Relaxed structures: Pnma SrGd2O4(100) on Pbcn MgTe2O5(010)

2 cells of SrGd2O4(100) on 2 of MgTe2O5(010), with [010] along [100]; the film is strained by +4.6% and −0.9% in the plane and −1.2% along its normal. The learned potential PET-MAD placed the film on the substrate, for up to three pairs of terminations. DFT then relaxed up to 6 Å on each side of the interface, with the rest of the substrate held and the rest of the film rigid, and the same atoms of each slab alone.

The interface (32 Gd, 16 Mg, 144 O, 16 Sr and 32 Te atoms), relaxed in r2SCAN+rVV10:
240
Lattice="0 7.2171 0 -11.8787 0 0 0 0 53.76" pbc="T T F"
O -11.806 1.145 6.558
O -5.866 1.145 6.558
O -10.397 3.613 6.608
O -4.457 3.613 6.608
O -8.987 6.09 6.562
O -3.048 6.09 6.562
Mg -7.425 0.007 6.913
Mg -1.486 0.007 6.913
Te -11.842 2.694 7.575
Te -5.902 2.694 7.575
Te -8.953 4.534 7.568
Te -3.013 4.534 7.568
O -7.969 1.411 8.182
O -2.03 1.411 8.182
O -6.882 5.818 8.177
O -0.942 5.818 8.177
O -10.826 2.221 9.108
O -4.887 2.221 9.108
O -9.966 4.995 9.108
O -4.027 4.995 9.108
Te -8.934 0.961 9.723
Te -2.995 0.961 9.723
Te -11.852 6.255 9.721
Te -5.912 6.255 9.721
O -7.421 0.005 10.65
O -1.482 0.005 10.65
O -8.643 2.546 10.661
O -2.704 2.546 10.661
Mg -10.395 3.606 10.715
Mg -4.455 3.606 10.715
O -6.207 4.669 10.657
O -0.268 4.669 10.657
Mg -7.424 3.609 11.948
Mg -1.485 3.609 11.948
O -10.394 0 12.001
O -4.455 0 12.001
O -11.584 2.534 12.048
O -5.644 2.534 12.048
O -9.204 4.683 12.048
O -3.265 4.683 12.048
Te -11.844 0.96 12.991
Te -5.905 0.96 12.991
Te -8.944 6.257 12.991
Te -3.004 6.257 12.991
O -7.819 2.232 13.516
O -1.88 2.232 13.516
O -7.029 4.985 13.516
O -1.09 4.985 13.516
O -10.789 1.376 14.478
O -4.85 1.376 14.478
O -9.999 5.841 14.478
O -4.059 5.841 14.478
Te -8.874 2.648 15.003
Te -2.935 2.648 15.003
Te -5.974 4.569 15.003
Te -0.035 4.569 15.003
O -8.614 1.075 15.946
O -2.674 1.075 15.946
O -6.235 6.142 15.946
O -0.295 6.142 15.946
Mg -10.394 0 16.045
Mg -4.455 0 16.045
O -7.424 3.609 15.992
O -1.485 3.609 15.992
Mg -7.424 0 17.241
Mg -1.485 0 17.241
O -11.584 1.075 17.341
O -5.644 1.075 17.341
O -10.394 3.609 17.294
O -4.455 3.609 17.294
O -9.204 6.142 17.341
O -3.265 6.142 17.341
Te -11.844 2.648 18.284
Te -5.905 2.648 18.284
Te -8.944 4.569 18.284
Te -3.004 4.569 18.284
O -7.819 1.376 18.809
O -1.88 1.376 18.809
O -7.029 5.841 18.809
O -1.09 5.841 18.809
O -10.789 2.232 19.771
O -4.85 2.232 19.771
O -9.999 4.985 19.771
O -4.059 4.985 19.771
Te -8.874 0.96 20.296
Te -2.935 0.96 20.296
Te -5.974 6.257 20.296
Te -0.035 6.257 20.296
O -8.614 2.534 21.239
O -2.674 2.534 21.239
O -6.235 4.683 21.239
O -0.295 4.683 21.239
O -7.424 0 21.286
O -1.485 0 21.286
Mg -10.394 3.609 21.339
Mg -4.455 3.609 21.339
Mg -7.372 3.594 22.445
O -5.601 2.479 22.52
O -4.247 0.041 22.681
O -11.633 2.521 22.741
Mg -1.506 3.583 22.667
O -9.286 4.622 22.716
O -3.234 4.659 22.737
O -10.358 0.08 22.921
Te -5.91 0.918 23.466
Te -0.143 0.86 23.537
O -7.764 2.074 23.755
Te -8.788 6.072 23.792
Te -3.044 6.183 23.788
O -7.158 4.809 24.1
O -2.093 2.209 24.204
O -0.987 4.825 24.498
Te -9.142 2.495 24.905
O -5.167 1.465 25.085
O -4.239 5.764 25.163
O -11.459 1.274 25.278
O -9.818 5.665 25.353
Te -6.123 4.255 25.805
O -8.935 0.96 25.935
Te -2.89 2.501 25.874
Te -11.824 4.234 25.919
O -8.002 3.455 26.19
Mg -4.875 0.047 26.438
O -6.528 5.959 26.429
Mg -10.65 0.016 26.524
O -2.936 0.796 26.536
O -1.267 3.152 26.882
O -0.004 5.707 27.091
Sr -8.545 5.412 27.732
O -6.004 3.814 27.837
Sr -7.981 1.774 27.976
O -5.763 0.541 28.1
O -10.027 0.211 28.508
O -9.89 3.697 28.812
Gd -5.265 2.219 29.436
Gd -5.404 5.857 29.352
Gd -11.538 2.165 29.484
Gd -11.634 5.737 29.479
O -3.152 2.179 29.738
O -3.225 5.757 29.666
O -7.639 5.728 30.017
O -0.627 0.329 30.244
O -7.493 2.075 30.333
O -0.64 3.921 30.28
Gd -8.777 0.259 30.909
O -5.136 0.312 30.941
Gd -8.749 3.883 30.855
O -5.17 4.032 30.925
Gd -2.799 0.338 30.959
Gd -2.818 3.993 30.994
O -10.283 2.07 31.333
O -10.271 5.726 31.34
O -1.918 2.125 32.388
O -1.926 5.749 32.369
Sr -0.017 0.312 32.722
Sr -5.871 2.112 32.651
Sr -0.004 3.91 32.727
Sr -5.81 5.728 32.688
O -8.011 0.295 32.973
O -8.024 3.925 32.992
O -4.296 0.287 33.85
O -4.296 3.895 33.85
Gd -8.767 2.112 34.277
Gd -8.767 5.72 34.277
O -10.997 2.074 34.451
Gd -2.747 2.128 34.466
O -10.997 5.683 34.451
Gd -2.747 5.736 34.466
O -1.556 0.322 35.09
O -1.556 3.93 35.09
O -6.684 2.108 35.228
O -6.684 5.716 35.228
Gd -5.487 0.301 35.848
Gd -5.487 3.91 35.848
O -9.122 0.354 35.862
O -9.122 3.963 35.862
Gd -11.35 0.309 36.038
Gd -11.35 3.918 36.038
O -3.941 2.142 36.465
O -3.941 5.75 36.465
O -0.252 2.06 37.297
O -0.252 5.668 37.297
Sr -8.317 2.159 37.614
Sr -8.317 5.768 37.614
Sr -2.381 0.353 37.665
Sr -2.381 3.961 37.665
O -6.191 0.253 37.981
O -6.191 3.862 37.981
O -9.878 0.338 38.815
O -9.878 3.946 38.815
Gd -5.41 2.113 39.24
Gd -5.41 5.722 39.24
Gd -11.424 2.103 39.431
O -3.18 2.157 39.415
Gd -11.424 5.712 39.431
O -3.18 5.765 39.415
O -0.743 0.302 40.051
O -0.743 3.911 40.051
O -7.493 2.122 40.189
O -7.493 5.731 40.189
Gd -8.685 0.32 40.814
O -5.055 0.267 40.826
Gd -8.685 3.928 40.814
O -5.055 3.876 40.826
Gd -2.825 0.311 41.002
Gd -2.825 3.919 41.002
O -10.234 2.089 41.428
O -10.234 5.697 41.428
O -2.058 2.121 42.213
O -2.058 5.73 42.213
Sr -5.969 2.106 42.507
Sr -5.969 5.715 42.507
Sr -11.722 0.292 42.608
Sr -11.722 3.901 42.608
O -7.908 0.31 42.911
O -7.908 3.919 42.911
O -4.264 0.31 43.79
O -4.264 3.919 43.79
Gd -2.681 2.111 44.309
Gd -2.681 5.719 44.309
O -11.029 2.105 44.366
Gd -8.725 2.104 44.396
O -11.029 5.714 44.366
Gd -8.725 5.713 44.396
O -1.551 0.306 44.874
O -1.551 3.915 44.874
O -6.502 2.11 45.036
O -6.502 5.719 45.036
O -9.181 0.303 45.614
Gd -5.401 0.304 45.59
O -9.181 3.911 45.614
Gd -5.401 3.913 45.59
Gd -11.327 0.309 45.874
Gd -11.327 3.917 45.874
O -3.876 2.114 46.367
O -3.876 5.723 46.367
O -0.52 2.105 47.067
O -0.52 5.714 47.067
Sr -2.201 0.304 47.3
Sr -2.201 3.912 47.3

The strained slab of Pnma SrGd2O4(100) alone (32 Gd, 64 O and 16 Sr atoms), relaxed in r2SCAN+rVV10:
112
Lattice="0 7.2171 0 -11.8787 0 0 0 0 33.6" pbc="T T F"
Sr -8.181 2.11 7.098
Sr -8.181 5.719 7.099
O -6.482 0.306 7.287
O -6.483 3.914 7.287
O -9.836 0.306 7.99
O -9.836 3.915 7.99
Gd -5.404 2.111 8.492
Gd -5.404 5.719 8.492
Gd -11.382 2.11 8.79
O -3.233 2.109 8.771
Gd -11.382 5.718 8.79
O -3.233 5.718 8.771
O -0.589 0.306 9.384
O -0.589 3.914 9.385
O -7.518 2.11 9.488
O -7.518 5.719 9.488
O -5.135 0.304 10.036
Gd -2.81 0.304 10.049
O -5.135 3.913 10.036
Gd -2.81 3.913 10.049
Gd -8.648 0.306 10.098
Gd -8.648 3.915 10.098
O -10.241 2.112 10.624
O -10.241 5.721 10.624
O -1.951 2.109 11.505
O -1.951 5.718 11.505
Sr -5.819 2.1 11.816
Sr -5.819 5.709 11.817
Sr -0.044 0.3 11.915
Sr -0.044 3.909 11.915
O -7.96 0.314 12.197
O -7.961 3.923 12.197
O -4.31 0.284 13.01
O -4.31 3.893 13.01
Gd -8.78 2.109 13.437
Gd -8.78 5.718 13.437
O -11.01 2.072 13.611
Gd -2.761 2.125 13.626
O -11.01 5.68 13.611
Gd -2.761 5.734 13.626
O -1.57 0.32 14.25
O -1.57 3.928 14.25
O -6.698 2.106 14.388
O -6.698 5.714 14.388
Gd -5.501 0.299 15.008
O -9.135 0.352 15.022
Gd -5.501 3.907 15.008
O -9.135 3.961 15.022
Gd -11.364 0.307 15.198
Gd -11.364 3.915 15.198
O -3.954 2.139 15.625
O -3.954 5.748 15.625
O -0.266 2.058 16.457
O -0.266 5.666 16.457
Sr -2.394 0.35 16.825
Sr -8.331 2.157 16.774
Sr -2.394 3.959 16.825
Sr -8.331 5.766 16.774
O -6.205 0.251 17.142
O -6.205 3.86 17.142
O -9.892 0.335 17.975
O -9.892 3.944 17.975
Gd -5.423 2.111 18.4
Gd -5.423 5.72 18.4
Gd -11.438 2.101 18.591
O -3.194 2.154 18.576
Gd -11.438 5.709 18.591
O -3.194 5.763 18.576
O -0.756 0.3 19.211
O -0.756 3.908 19.211
O -7.507 2.12 19.349
O -7.507 5.728 19.349
Gd -8.699 0.317 19.974
O -5.068 0.265 19.986
Gd -8.699 3.926 19.974
O -5.068 3.873 19.986
Gd -2.839 0.308 20.162
Gd -2.839 3.917 20.162
O -10.247 2.087 20.588
O -10.247 5.695 20.588
O -2.072 2.119 21.373
O -2.072 5.727 21.373
Sr -5.983 2.104 21.667
Sr -5.983 5.712 21.667
Sr -11.735 0.29 21.768
Sr -11.735 3.899 21.768
O -7.921 0.308 22.071
O -7.921 3.917 22.071
O -4.278 0.308 22.95
O -4.278 3.917 22.95
O -11.042 2.103 23.526
Gd -2.695 2.108 23.469
O -11.042 5.711 23.526
Gd -2.695 5.717 23.469
Gd -8.738 2.102 23.556
Gd -8.738 5.71 23.556
O -1.565 0.304 24.034
O -1.565 3.912 24.034
O -6.516 2.108 24.196
O -6.516 5.716 24.196
Gd -5.415 0.302 24.75
Gd -5.415 3.911 24.75
O -9.194 0.301 24.774
O -9.194 3.909 24.774
Gd -11.341 0.306 25.034
Gd -11.341 3.915 25.034
O -3.89 2.112 25.527
O -3.89 5.72 25.527
O -0.534 2.103 26.227
O -0.534 5.711 26.227
Sr -2.215 0.301 26.46
Sr -2.215 3.91 26.46
